Relaxed point defects in Li2GaInSi2Te2Se6 (P1)

Each is one defect in a periodic cell, named by the atoms that it adds and removes. Nearby atoms may have rearranged, and its site needn't be the most stable one. Unless it was free, the lattice is the bulk crystal's, which may come from another functional.

Li in place of one Te atom (Ga4In4Li9Se24Si8Te7, charge +3), loosely relaxed in r2SCAN+rVV10:
56
Lattice="0.1897 12.0468 0.0046 12.3677 0.0005 -0.0001 -5.7364 5.9609 -10.1345" pbc="T T T"
Ga -2.546 9.189 -10.074
Li -5.592 11.975 -10.128
Ga 4.021 9.413 -9.986
Ga 3.847 15.244 -9.915
Ga -2.603 15.256 -9.919
Li 6.511 6.119 -9.846
Te 2.277 7.658 -9.023
Se -0.921 10.562 -8.881
Te 1.944 13.697 -8.84
Se -0.999 16.684 -8.783
Te -4.138 13.696 -8.552
Te -4.124 7.822 -8.523
Se 5.275 10.775 -8.506
Se 5.217 16.603 -8.491
Si 0.414 9.08 -7.835
Si 0.351 15.268 -7.634
Si 6.661 9.366 -7.353
Si 6.629 15.201 -7.339
Se -0.914 7.628 -6.741
Se 1.772 4.446 -6.573
Se 1.963 10.166 -6.556
Se -0.935 13.722 -6.554
Se 5.251 7.797 -6.459
Se 7.958 4.467 -6.268
Se 5.172 13.823 -6.258
Se 8.061 10.717 -6.161
In 1.319 12.564 -6.035
Li -2.899 8.69 -5.577
In 0.426 6.097 -5.142
Li 3.573 8.929 -5.047
Li 3.328 3.155 -4.878
In 6.625 6.229 -4.888
Li 9.682 14.902 -4.864
In 6.58 12.287 -4.693
Se 2.004 7.562 -3.669
Se 1.876 13.558 -3.703
Te -1.262 4.688 -3.498
Se 8.262 7.753 -3.524
Te 4.847 10.608 -3.327
Se 7.73 1.877 -3.168
Te 4.972 4.71 -3.246
Si 9.611 6.333 -2.379
Si 3.206 12.245 -2.377
Si 3.248 6.225 -2.266
Li 0.447 9.043 -2.337
Se 8.462 10.668 -1.505
Si 8.673 0.844 -1.377
Se 1.84 4.689 -1.321
Se 4.419 1.548 -1.211
Se 10.787 1.668 -1.189
Se 8.331 4.872 -1.192
Se 4.474 7.725 -1.085
Se 10.958 7.727 -1.102
Se 1.784 10.879 -1.131
Li 6.026 11.328 -0.749
Li 6.164 5.922 -0.444

Li in place of one Te atom (Ga4In4Li9Se24Si8Te7, charge -1), relaxed in r2SCAN+rVV10:
56
Lattice="0.1897 12.0468 0.0046 12.3677 0.0005 -0.0001 -5.7364 5.9609 -10.1345" pbc="T T T"
Ga -2.445 9.222 -10.073
Ga 3.801 9.185 -10.106
Ga -2.472 15.182 -9.964
Ga 3.686 15.168 -9.956
Li 6.607 6.078 -9.946
Te 2.03 7.674 -8.919
Se -0.924 10.581 -8.77
Se 5.206 10.641 -8.705
Se -0.915 16.533 -8.687
Se 5.28 16.514 -8.657
Te -4.079 7.781 -8.622
Te -4.091 13.64 -8.634
Te 2.136 13.608 -8.606
Si 0.569 9.222 -7.639
Si 6.621 9.289 -7.526
Si 0.477 15.133 -7.477
Si 6.677 15.178 -7.451
Se 1.953 10.597 -6.559
Se 1.806 4.52 -6.506
Se -0.891 7.822 -6.534
Se 5.192 7.804 -6.535
Se 7.973 4.511 -6.405
Se 8.029 10.627 -6.346
Se -0.859 13.741 -6.34
Se 5.296 13.805 -6.282
Li -2.708 9.026 -5.281
Li 3.429 9.089 -5.184
In 0.447 6.174 -5.06
Li -2.667 14.942 -5.085
In 6.593 6.229 -5.017
Li 3.359 14.974 -5.028
In 0.04 11.588 -4.803
In 6.725 12.247 -4.746
Se 8.199 7.731 -3.599
Se 1.86 13.456 -3.637
Te -1.298 4.68 -3.52
Te 4.829 4.709 -3.506
Se 1.947 7.692 -3.548
Te 4.905 10.658 -3.378
Se 8.546 13.441 -3.398
Li -0.417 10.009 -2.465
Si 9.538 6.31 -2.42
Si 3.251 12.278 -2.374
Si 3.281 6.283 -2.33
Si 9.962 11.912 -2.222
Se 1.919 4.748 -1.307
Se 8.208 4.834 -1.299
Se 4.506 1.606 -1.247
Se 4.631 7.684 -1.152
Se 10.889 7.787 -1.249
Se 10.899 1.647 -1.15
Se 1.903 10.8 -1.148
Se 8.207 10.756 -1.127
Li 0.064 6.051 -0.122
Li 6.304 6.052 -0.104
Li 6.252 11.986 -0.113

Li in place of one Te atom (Ga4In4Li9Se24Si8Te7, charge -3), relaxed in r2SCAN+rVV10:
56
Lattice="0.1897 12.0468 0.0046 12.3677 0.0005 -0.0001 -5.7364 5.9609 -10.1345" pbc="T T T"
Ga 3.686 9.158 -10.075
Ga 3.869 15.271 -10.056
Li -5.518 6.466 -9.992
Li 6.681 11.908 -9.903
Ga -2.45 15.313 -9.909
Ga -2.806 8.724 -9.812
Se 5.443 16.715 -8.935
Te 1.96 7.662 -8.787
Se -1.032 10.501 -8.774
Te 2.173 13.792 -8.699
Se -0.817 16.672 -8.654
Se 5.219 10.251 -8.632
Te -4.069 13.812 -8.471
Si 6.408 8.247 -7.999
Li -3.296 7.023 -7.703
Si 0.4 9.252 -7.622
Si 0.598 15.306 -7.469
Si 6.642 15.458 -7.463
Se 8.118 9.218 -6.844
Se 1.913 10.525 -6.474
Se 1.866 4.618 -6.36
Se 7.967 4.852 -6.42
Se 4.806 7.464 -6.383
Se -0.947 7.8 -6.404
Se -0.816 13.892 -6.392
Se 5.303 14.261 -6.191
In 7.076 11.994 -5.778
Li 9.558 15.07 -5.157
Li 9.617 8.923 -4.953
Li 3.4 9.018 -5.038
In 0.601 12.199 -4.978
In 0.446 6.22 -4.879
Li 3.289 3.174 -4.83
In 6.423 6.309 -4.82
Te 4.978 10.815 -3.828
Se 8.204 13.611 -3.585
Te -1.407 4.679 -3.52
Te -1.198 10.686 -3.513
Se 1.904 7.744 -3.385
Se 2.044 13.671 -3.417
Se 8.096 7.697 -3.331
Te 4.833 4.736 -3.165
Si 3.602 12.268 -2.412
Si 9.597 12.338 -2.422
Si 9.464 6.246 -2.251
Si 3.193 6.315 -2.119
Se 4.738 1.662 -1.335
Se 8.282 10.777 -1.32
Se 10.793 1.645 -1.235
Se 8.083 4.754 -1.224
Se 1.879 4.822 -1.061
Se 10.907 7.592 -1.1
Se 4.612 7.793 -1.069
Se 2.118 10.983 -1.084
Li 6.359 12.03 -0.222
Li 6.175 6.034 -0.031

Li in place of one Te atom (Ga4In4Li9Se24Si8Te7, charge +2, atomic moments summing to 0.6 μB), relaxed in r2SCAN+rVV10:
56
Lattice="0.1897 12.0468 0.0046 12.3677 0.0005 -0.0001 -5.7364 5.9609 -10.1345" pbc="T T T"
Li -5.606 11.981 -10.08
Ga -2.533 9.208 -10.014
Ga 3.96 9.343 -9.975
Ga 3.833 15.264 -10.041
Li 6.505 6.147 -9.884
Ga -2.561 15.235 -9.873
Te 2.156 7.595 -9.131
Te 1.986 13.743 -8.948
Se -0.95 10.574 -8.796
Se -0.931 16.662 -8.786
Se 5.206 16.608 -8.587
Te -4.15 7.821 -8.501
Se 5.228 10.731 -8.514
Te -4.133 13.695 -8.506
Si 0.406 9.067 -7.785
Si 0.425 15.247 -7.632
Si 6.589 15.225 -7.382
Si 6.608 9.342 -7.341
Se -0.933 7.62 -6.677
Se 1.994 10.173 -6.651
Se 1.836 4.445 -6.553
Se -0.817 13.721 -6.522
Se 5.195 7.785 -6.431
Se 7.912 4.495 -6.309
Se 5.118 13.851 -6.301
Se 7.995 10.699 -6.15
In 1.572 12.663 -5.957
Li -2.946 8.676 -5.596
In 0.439 6.068 -5.138
Li 3.506 8.977 -5.068
Li 9.706 14.901 -5.013
In 6.58 6.213 -4.879
Li 3.257 3.101 -4.78
In 6.532 12.33 -4.722
Se 2.004 7.549 -3.655
Te -1.269 4.641 -3.53
Se 8.258 7.709 -3.54
Se 1.786 13.609 -3.447
Te 4.789 10.681 -3.326
Se 7.974 13.945 -3.283
Te 4.944 4.694 -3.222
Si 9.62 6.292 -2.4
Li 0.479 9.07 -2.324
Si 3.188 12.313 -2.264
Si 3.244 6.231 -2.233
Se 8.53 10.672 -1.68
Si 8.888 12.905 -1.462
Se 1.841 4.71 -1.261
Se 10.809 1.699 -1.233
Se 8.327 4.857 -1.201
Se 10.98 7.704 -1.152
Se 4.457 1.549 -1.092
Se 4.501 7.724 -1.082
Se 1.816 10.86 -1.048
Li 6.114 11.275 -0.773
Li 6.161 5.897 -0.382

Li in place of one Ga atom (Ga3In4Li9Se24Si8Te8, charge -1, atomic moments summing to 0.6 μB), relaxed in r2SCAN+rVV10:
56
Lattice="0.1897 12.0468 0.0046 12.3677 0.0005 -0.0001 -5.7364 5.9609 -10.1345" pbc="T T T"
Ga 3.694 9.137 -10.055
Li -2.291 9.304 -10.073
Ga -2.37 15.164 -9.968
Ga 3.804 15.158 -10.019
Te -4.224 7.697 -8.828
Te 2.01 7.704 -8.709
Se 5.189 10.516 -8.726
Te 2.132 13.681 -8.682
Se 5.291 16.552 -8.7
Se -0.913 10.713 -8.6
Te -4.032 13.676 -8.594
Se -0.868 16.559 -8.647
Si 0.441 9.326 -7.557
Si 6.551 9.12 -7.529
Si 0.551 15.211 -7.473
Si 6.709 15.222 -7.495
Se -0.961 7.818 -6.509
Se 1.823 4.54 -6.396
Se 7.944 4.615 -6.423
Se 5.124 7.709 -6.45
Se 1.973 10.525 -6.35
Se 8.03 10.487 -6.448
Se -0.839 13.811 -6.353
Se 5.296 13.819 -6.387
Li -2.741 8.999 -5.127
Li 3.447 8.988 -5.073
Li -2.704 15.041 -5.128
Li 3.308 2.979 -5.01
In 0.405 6.228 -4.985
In 6.509 6.171 -4.876
In 6.662 12.122 -4.941
In 0.59 12.176 -4.92
Te -1.354 4.661 -3.53
Se 1.954 7.687 -3.512
Se 8.137 7.661 -3.487
Te 4.974 10.547 -3.454
Te -1.207 10.639 -3.468
Se 8.247 13.623 -3.516
Te 4.802 4.638 -3.357
Se 2.115 13.605 -3.401
Si 9.485 6.227 -2.331
Si 9.609 12.233 -2.329
Si 3.176 6.225 -2.244
Si 3.505 12.193 -2.24
Se 8.121 4.725 -1.274
Se 1.821 4.756 -1.26
Se 10.804 1.614 -1.213
Se 10.879 7.619 -1.173
Se 2.064 10.694 -1.219
Se 8.246 10.742 -1.241
Se 4.631 1.485 -1.085
Se 4.643 7.616 -1.146
Li 0.177 11.964 -0.053
Li 0.104 6.022 -0.012
Li 6.264 5.991 -0.026
Li 6.386 11.967 -0.03

Li in place of one Si atom (Ga4In4Li9Se24Si7Te8, charge -3), relaxed in r2SCAN+rVV10:
56
Lattice="0.1897 12.0468 0.0046 12.3677 0.0005 -0.0001 -5.7364 5.9609 -10.1345" pbc="T T T"
Ga -2.443 9.147 -10.013
Ga 3.518 9.168 -10.05
Ga -2.376 15.152 -10.002
Ga 4.009 15.153 -10.04
Se 5.169 10.54 -8.802
Te 2.192 13.673 -8.782
Te -4.146 7.651 -8.715
Se -0.842 16.555 -8.737
Se -0.971 10.504 -8.642
Te -4.067 13.718 -8.641
Te 2.045 7.594 -8.517
Se 5.295 16.634 -8.537
Si 6.569 9.211 -7.61
Si 0.595 15.168 -7.59
Si 0.408 9.124 -7.433
Si 6.735 15.268 -7.43
Se 5.186 7.76 -6.558
Se -0.885 13.774 -6.557
Se 1.82 4.5 -6.484
Se 8.065 10.571 -6.543
Se 1.856 10.545 -6.363
Se 5.318 13.787 -6.394
Se 7.981 4.535 -6.268
Se -0.998 7.758 -6.301
Li 3.445 8.966 -5.124
Li 3.501 15.037 -5.092
Li -2.698 3.047 -5.021
Li 9.45 8.981 -5.046
In 6.739 12.143 -4.956
In 0.454 12.245 -4.952
In 0.34 5.981 -4.863
In 6.671 6.375 -4.868
Te 4.86 4.681 -3.544
Se 1.985 7.585 -3.538
Te -1.238 10.662 -3.481
Se 8.291 13.627 -3.518
Se 2.064 13.66 -3.457
Se 7.929 7.938 -3.444
Te 5.006 10.607 -3.417
Te -1.198 4.474 -3.337
Si 3.322 6.211 -2.324
Li 9.406 6.295 -2.276
Si 3.431 12.225 -2.324
Si 9.597 12.231 -2.266
Se 7.947 4.499 -1.279
Se 2.058 10.723 -1.253
Se 4.63 1.611 -1.201
Se 1.975 4.737 -1.193
Se 11.046 7.849 -1.224
Se 10.736 1.564 -1.063
Se 4.695 7.586 -1.122
Se 8.271 10.774 -1.129
Li 12.345 6.09 -0.162
Li 6.351 5.865 -0.06
Li 6.233 0.027 -0.003
Li 12.534 11.96 -0.007

Li in place of one Si atom (Ga4In4Li9Se24Si7Te8, charge -2, atomic moments summing to 0.6 μB), loosely relaxed in r2SCAN+rVV10:
56
Lattice="0.1897 12.0468 0.0046 12.3677 0.0005 -0.0001 -5.7364 5.9609 -10.1345" pbc="T T T"
Ga 3.628 9.087 -10.095
Li 6.817 17.868 -10.117
Ga -2.465 9.128 -10.045
Ga -2.376 15.171 -9.988
Ga 4.036 15.186 -9.96
Se 5.166 10.512 -8.824
Te -4.148 7.638 -8.719
Se -0.913 10.486 -8.747
Te 2.197 13.713 -8.716
Se -0.844 16.579 -8.727
Te 2.039 7.562 -8.642
Te -4.031 13.739 -8.589
Se 5.3 16.662 -8.462
Si 6.565 9.189 -7.614
Si 0.435 9.102 -7.504
Si 0.556 15.196 -7.542
Si 6.752 15.273 -7.389
Se 5.159 7.757 -6.564
Se 8.056 10.59 -6.603
Se -0.903 13.788 -6.505
Se -1.027 7.754 -6.397
Se 1.883 10.507 -6.43
Se 5.327 13.788 -6.378
Se 1.709 4.523 -6.328
Se 7.99 4.554 -6.227
Li 3.344 3.003 -5.087
Li 3.437 8.959 -5.102
Li 9.442 9.01 -5.138
Li -2.756 3.013 -4.983
In 6.719 12.099 -4.968
In 0.468 12.18 -5.003
In 6.648 6.391 -4.868
In 0.222 6.088 -4.794
Te 4.877 4.694 -3.491
Se 1.955 7.596 -3.498
Se 7.907 8.022 -3.498
Te -1.228 10.595 -3.534
Se 2.071 13.616 -3.527
Se 8.291 13.556 -3.514
Te 5.011 10.569 -3.394
Te -1.369 4.538 -3.176
Si 3.3 6.209 -2.3
Si 3.416 12.2 -2.347
Si 9.631 12.166 -2.3
Li 9.264 6.643 -2.032
Se 8.17 4.467 -1.462
Se 2.049 10.703 -1.266
Se 4.605 1.595 -1.23
Se 1.932 4.722 -1.212
Se 10.818 1.508 -1.138
Se 4.677 7.58 -1.1
Se 11.122 7.904 -1.133
Se 8.312 10.735 -1.127
Li 6.448 5.866 -0.178
Li 12.39 6.105 -0.081
Li 6.395 12.02 -0.093

Li in place of one In atom (Ga4In3Li9Se24Si8Te8, charge -1, atomic moments summing to 0.6 μB), relaxed in r2SCAN+rVV10:
56
Lattice="0.1897 12.0468 0.0046 12.3677 0.0005 -0.0001 -5.7364 5.9609 -10.1345" pbc="T T T"
Li 6.813 17.979 -10.1
Ga -2.483 9.15 -9.998
Ga 3.734 9.162 -10.006
Ga -2.393 15.181 -10.02
Ga 3.845 15.168 -10.016
Se 5.268 10.545 -8.75
Te 2.038 7.665 -8.679
Se -0.968 10.561 -8.713
Te -4.059 13.705 -8.663
Te 2.119 13.69 -8.716
Se -0.902 16.59 -8.694
Te -4.14 7.656 -8.645
Se 5.281 16.557 -8.64
Si 0.434 9.198 -7.522
Si 6.565 9.157 -7.466
Si 0.524 15.216 -7.538
Si 6.65 15.164 -7.441
Se 5.213 13.649 -6.501
Se -0.9 13.793 -6.465
Se 1.785 4.52 -6.423
Se 5.226 7.747 -6.406
Se -0.992 7.802 -6.425
Se 8.078 10.539 -6.416
Se 1.894 10.559 -6.42
Se 7.668 4.366 -6.052
Li 6.761 6.417 -5.074
Li 3.461 8.981 -5.144
Li -2.664 15.017 -5.08
Li 3.56 15.037 -5.097
In 0.4 6.176 -4.952
Li 9.501 8.943 -4.999
In 0.493 12.194 -4.958
In 6.699 12.177 -4.951
Te 4.957 4.686 -3.521
Se 1.977 7.647 -3.499
Te -1.237 10.645 -3.461
Se 8.252 13.646 -3.459
Se 2.057 13.675 -3.499
Te -1.325 4.652 -3.443
Se 8.073 7.605 -3.412
Te 4.952 10.647 -3.433
Si 3.358 6.226 -2.364
Si 9.461 6.277 -2.322
Si 9.595 12.233 -2.282
Si 3.41 12.267 -2.322
Se 1.998 4.719 -1.277
Se 10.802 1.589 -1.154
Se 4.614 1.667 -1.218
Se 8.161 4.704 -1.235
Se 4.696 7.651 -1.174
Se 8.237 10.741 -1.207
Se 2.04 10.784 -1.23
Se 10.91 7.618 -1.143
Li 0.142 6.006 -0.077
Li 6.297 5.987 -0.101
Li 6.372 12.045 -0.057

Ga in place of one Se atom (Ga5In4Li8Se23Si8Te8, charge +1), relaxed in r2SCAN+rVV10:
56
Lattice="0.1897 12.0468 0.0046 12.3677 0.0005 -0.0001 -5.7364 5.9609 -10.1345" pbc="T T T"
Li 6.592 5.918 -9.953
Ga -2.272 9.131 -10.016
Ga 3.762 9.153 -10.014
Li 0.273 5.946 -9.755
Ga 3.658 15.482 -9.812
Te -4.864 13.85 -9.511
Se 5.26 10.59 -8.755
Te -4.048 7.73 -8.713
Se -0.859 10.577 -8.691
Te 2.094 13.666 -8.7
Te 2.131 7.713 -8.588
Se -1.146 16.316 -8.545
Se 5.049 16.865 -8.345
Si 6.778 9.326 -7.57
Si 6.457 15.269 -7.575
Si 0.5 9.224 -7.456
Si 0.388 14.992 -7.452
Se 7.991 4.33 -6.583
Se 8.208 10.779 -6.553
Se 1.673 4.425 -6.516
Se -0.949 7.764 -6.468
Se 5.214 13.738 -6.46
Se 5.433 7.907 -6.398
Se 1.916 10.548 -6.259
Se -0.955 13.532 -6.295
Li -2.785 9.059 -5.224
Li 3.481 8.947 -5.102
Li -2.616 14.978 -5.061
Li 3.471 15.038 -5.116
In 0.467 6.144 -5.013
In 6.793 6.134 -5.05
In 6.714 12.213 -4.969
In 0.52 12.064 -4.694
Te 4.974 4.645 -3.576
Se 1.998 7.601 -3.5
Se 8.323 7.608 -3.528
Te 4.958 10.673 -3.499
Se 8.293 13.644 -3.474
Te -1.157 4.555 -3.444
Se 2.057 13.705 -3.398
Te -1.341 10.439 -3.222
Si 3.423 6.202 -2.393
Si 9.797 6.294 -2.321
Si 3.501 12.317 -2.301
Si 9.478 12.21 -2.17
Se 2.17 4.645 -1.299
Se 8.343 4.824 -1.261
Se 4.781 1.591 -1.16
Se 4.714 7.633 -1.184
Se 2.066 10.876 -1.247
Se 10.791 1.533 -1.137
Ga 10.908 8.229 -1.076
Se 7.983 10.891 -1.079
Li -0.093 5.344 -0.663
Li 6.364 5.961 -0.138
Ga 3.236 9.153 -0.038

Ga in place of one Se atom (Ga5In4Li8Se23Si8Te8, charge +3), loosely relaxed in r2SCAN+rVV10:
56
Lattice="0.1897 12.0468 0.0046 12.3677 0.0005 -0.0001 -5.7364 5.9609 -10.1345" pbc="T T T"
Ga -2.492 9.067 -10.015
Li -5.483 11.848 -9.944
Li 0.499 11.991 -9.896
Ga -2.41 15.193 -9.939
Li 0.042 6.23 -9.642
Te 1.849 14.624 -9.621
Ga 4.401 14.608 -9.161
Te -4.196 7.493 -8.799
Se 5.161 10.413 -8.796
Te 2.125 7.584 -8.684
Se 5.386 16.738 -8.656
Se -1.015 10.431 -8.632
Te -4.035 13.802 -8.493
Se -1.203 16.693 -8.443
Si 6.58 9.047 -7.654
Si 0.475 9.094 -7.524
Si 0.469 15.448 -7.547
Si 6.812 15.475 -7.414
Se 8.032 10.508 -6.671
Se -0.653 13.691 -6.667
Se 5.144 13.957 -6.675
Se -0.929 7.651 -6.464
Se 1.951 10.491 -6.464
Se 1.827 4.569 -6.408
Se 5.202 7.725 -6.414
Se 7.992 4.614 -6.09
Li -2.697 9.049 -5.339
In 6.597 12.137 -5.288
Li -2.512 14.91 -5.254
Li 3.378 8.88 -5.078
Li 3.371 3.11 -5.001
In 0.608 12.137 -4.985
In 0.413 6.139 -4.835
In 6.566 6.348 -4.731
Se 8.113 13.636 -3.779
Te -1.265 10.621 -3.563
Se 2.254 13.525 -3.54
Te -1.423 4.664 -3.39
Se 1.935 7.63 -3.383
Te 5.243 10.539 -3.373
Te 4.924 4.681 -3.296
Se 8.33 7.89 -3.337
Si 9.36 12.148 -2.599
Si 3.548 12.182 -2.253
Si 3.255 6.195 -2.209
Si 9.576 6.302 -2.094
Ga 7.765 10.165 -1.982
Se 10.496 1.457 -1.34
Se 2.119 10.676 -1.336
Se 4.7 1.633 -1.212
Se 1.909 4.646 -1.205
Se 8.07 4.892 -1.139
Se 4.64 7.604 -1.033
Se 11.102 7.591 -0.949
Li 0.146 11.993 -0.371
Ga 9.347 3.163 0.001

Ga in place of one Se atom (Ga5In4Li8Se23Si8Te8, charge +5), loosely relaxed in r2SCAN+rVV10:
56
Lattice="0.1897 12.0468 0.0046 12.3677 0.0005 -0.0001 -5.7364 5.9609 -10.1345" pbc="T T T"
Ga 3.392 8.86 -10.051
Ga -2.412 9.104 -10.041
Li 0.645 11.505 -9.911
Ga 4.062 15.041 -9.944
Ga -2.51 15.153 -9.948
Se 4.942 10.56 -9.088
Se -0.643 16.483 -9.04
Te 2.051 13.725 -8.923
Te -4.195 7.662 -8.83
Te -3.998 13.513 -8.689
Se 5.468 16.494 -8.66
Se -1.062 10.365 -8.48
Te 2.018 7.449 -8.444
Si 6.646 9.344 -7.863
Si 6.827 15.058 -7.491
Si 0.386 8.994 -7.354
Si 0.594 15.219 -7.439
Se 7.958 10.771 -6.722
Se 5.116 8.189 -6.625
Se 8.068 4.523 -6.537
Se 5.241 13.767 -6.47
Se 1.854 4.504 -6.375
Se 1.822 10.524 -6.433
Se -0.933 13.903 -6.449
Se -1.022 7.521 -6.311
In 6.063 5.983 -5.856
Li -2.577 9.398 -5.79
Li 3.337 9.138 -5
In 6.604 12.135 -4.991
In 0.438 12.186 -4.987
Li 3.535 14.977 -4.994
Li 9.499 3.174 -4.79
In 0.385 6.007 -4.752
Te 5.105 4.657 -3.64
Te -1.349 10.556 -3.611
Se 2.058 7.591 -3.458
Se 2.07 13.549 -3.488
Se 8.097 13.608 -3.472
Te 5.083 10.503 -3.285
Te -0.867 4.189 -3.089
Si 3.482 6.128 -2.472
Si 9.538 12.196 -2.487
Si 3.441 12.204 -2.294
Se 10.695 7.636 -1.556
Se 4.634 1.701 -1.333
Se 8.185 4.628 -1.348
Se 2.058 10.686 -1.28
Se 2.146 4.827 -1.204
Si 10.324 5.41 -1.232
Se 10.633 1.418 -1.139
Li 0.8 7.182 -1.127
Se 8.373 10.768 -0.967
Se 4.725 7.422 -0.916
Ga 6.357 9.311 -0.831
Li 6.258 0.329 -0.133
Li 0.217 11.966 -0.142

Ga in place of one Se atom (Ga5In4Li8Se23Si8Te8, charge -1), loosely relaxed in r2SCAN+rVV10:
56
Lattice="0.1897 12.0468 0.0046 12.3677 0.0005 -0.0001 -5.7364 5.9609 -10.1345" pbc="T T T"
Ga -2.482 15.115 -10.09
Li 0.369 5.945 -9.979
Ga -2.382 9.128 -10.029
Li 6.74 17.952 -10.039
Ga 3.66 9.113 -9.918
Te -4.516 13.74 -9.091
Te 2.154 13.771 -8.808
Te -4.106 7.691 -8.713
Se -0.917 10.514 -8.694
Se 5.237 10.569 -8.735
Se -1.053 16.475 -8.662
Te 2.075 7.603 -8.486
Se 5.147 16.787 -8.426
Si 0.457 15.108 -7.581
Si 6.706 9.267 -7.542
Si 6.584 15.308 -7.526
Si 0.437 9.171 -7.433
Se 8.037 4.427 -6.46
Se -0.977 13.665 -6.513
Se 5.245 13.787 -6.459
Se 1.668 4.461 -6.448
Se 5.388 7.843 -6.362
Se 8.149 10.643 -6.439
Se -1.007 7.786 -6.346
Se 1.863 10.578 -6.344
Li 3.453 8.984 -5.181
Li 3.304 3.014 -5.124
Li -2.625 14.973 -5.075
Li 9.534 9.001 -5.017
In 6.681 12.227 -4.966
In 0.363 6.091 -4.893
In 6.844 6.195 -4.91
In 0.446 12.209 -4.901
Se 2.083 7.563 -3.578
Te 4.987 4.631 -3.539
Te 4.921 10.662 -3.504
Se 2.031 13.701 -3.469
Se 8.198 13.732 -3.493
Te -1.294 4.508 -3.399
Te -1.349 10.694 -3.404
Se 8.319 7.577 -3.275
Si 3.435 6.195 -2.373
Si 3.399 12.267 -2.334
Si 9.453 12.308 -2.231
Si 9.704 6.194 -1.963
Ga 11.534 8.168 -1.482
Se 2.088 4.705 -1.272
Se 2.002 10.793 -1.272
Se 4.654 1.582 -1.199
Se 8.123 4.581 -1.215
Se 4.726 7.624 -1.157
Se 10.736 1.589 -1.098
Se 8.116 10.877 -1.129
Li -0.211 5.551 -0.693
Li 6.372 5.967 -0.033
Ga 9.752 9.312 -0.019

Ga in place of one Se atom (Ga5In4Li8Se23Si8Te8, charge -3), relaxed in r2SCAN+rVV10:
56
Lattice="0.1897 12.0468 0.0046 12.3677 0.0005 -0.0001 -5.7364 5.9609 -10.1345" pbc="T T T"
Li 0.516 6.052 -10.072
Ga 3.77 9.149 -10.081
Ga -2.456 9.164 -10.044
Li -5.392 11.955 -9.967
Ga -2.328 15.176 -9.967
Te 2.152 13.779 -8.862
Te -4.158 7.688 -8.7
Se -1.004 10.595 -8.735
Se 5.241 10.602 -8.709
Se -0.838 16.591 -8.702
Te 2.048 7.807 -8.606
Se 5.25 16.683 -8.643
Te -3.977 13.767 -8.508
Si 0.562 15.16 -7.554
Si 6.616 9.223 -7.509
Si 6.651 15.323 -7.532
Si 0.406 9.309 -7.433
Se 1.82 4.519 -6.466
Se -1.011 7.756 -6.531
Se 5.147 7.838 -6.464
Se -0.816 13.74 -6.486
Se 5.272 13.821 -6.478
Se 7.925 4.59 -6.396
Se 8.086 10.52 -6.343
Se 1.559 10.724 -6.14
Li -2.709 14.928 -5.358
Li 3.328 9.17 -5.205
Li 3.407 14.946 -5.08
In 0.37 6.131 -5.012
Li 9.624 8.894 -4.953
In 6.528 6.223 -4.946
In 6.704 12.272 -4.942
In -0.181 12.119 -4.354
Te -1.458 4.593 -3.704
Se 2.033 7.585 -3.595
Se 8.363 13.652 -3.586
Te 4.846 4.575 -3.475
Te 4.965 10.667 -3.475
Se 2.003 13.552 -3.457
Se 8.033 7.623 -3.443
Te -1.096 9.671 -2.862
Si 9.867 12.115 -2.532
Si 3.304 6.187 -2.342
Si 9.571 6.275 -2.311
Si 3.405 12.244 -2.302
Se 1.915 4.703 -1.27
Se 8.167 4.657 -1.31
Se 4.628 1.598 -1.163
Se 10.868 1.638 -1.229
Se 4.675 7.59 -1.165
Se 2.086 10.731 -1.182
Se 8.277 11.033 -1.194
Ga 11.264 7.615 -1.146
Ga 9.648 9.277 -0.163
Li 6.364 5.961 -0.075
Li 12.516 12.014 -0.034

Ga in place of one Se atom (Ga5In4Li8Se23Si8Te8, charge +2, atomic moments summing to 0.6 μB), loosely relaxed in r2SCAN+rVV10:
56
Lattice="0.1897 12.0468 0.0046 12.3677 0.0005 -0.0001 -5.7364 5.9609 -10.1345" pbc="T T T"
Ga 3.673 9.137 -10.079
Ga -2.479 9.082 -10.032
Li -5.509 11.841 -9.981
Ga -2.379 15.189 -9.986
Li 0.545 11.989 -9.913
Li 0.062 6.224 -9.691
Te 1.861 14.459 -9.458
Ga 4.394 14.512 -9.134
Te -4.198 7.543 -8.799
Te 2.138 7.588 -8.67
Se -0.986 10.434 -8.662
Se 5.172 10.463 -8.708
Se 5.365 16.684 -8.719
Te -4.029 13.781 -8.566
Se -1.141 16.648 -8.478
Si 6.605 9.081 -7.597
Si 0.483 9.103 -7.522
Si 0.474 15.363 -7.503
Si 6.832 15.464 -7.481
Se 5.198 13.965 -6.665
Se 8.071 10.506 -6.586
Se -0.744 13.695 -6.578
Se -0.932 7.669 -6.463
Se 1.932 10.52 -6.46
Se 1.82 4.541 -6.395
Se 5.227 7.717 -6.403
Se 8.037 4.634 -6.221
Li -2.673 9.035 -5.245
In 6.648 12.191 -5.239
Li -2.537 14.962 -5.234
Li 3.387 8.909 -5.107
Li 3.331 3.057 -4.991
In 0.417 6.139 -4.852
In 0.535 12.107 -4.945
In 6.613 6.282 -4.776
Se 8.134 13.726 -3.762
Te 5.035 10.648 -3.557
Te -1.316 10.657 -3.462
Se 2.089 13.602 -3.487
Te -1.346 4.616 -3.396
Se 1.956 7.635 -3.411
Se 8.343 7.75 -3.389
Te 4.919 4.657 -3.34
Si 9.351 12.259 -2.466
Si 3.459 12.221 -2.316
Si 3.292 6.209 -2.244
Si 9.576 6.22 -2.136
Ga 7.674 10.164 -1.94
Se 10.61 1.601 -1.341
Se 2.096 10.696 -1.313
Se 4.658 1.62 -1.243
Se 1.943 4.681 -1.212
Se 8.086 4.819 -1.146
Se 4.692 7.622 -1.094
Se 11.07 7.555 -0.982
Li 0.124 12.015 -0.361
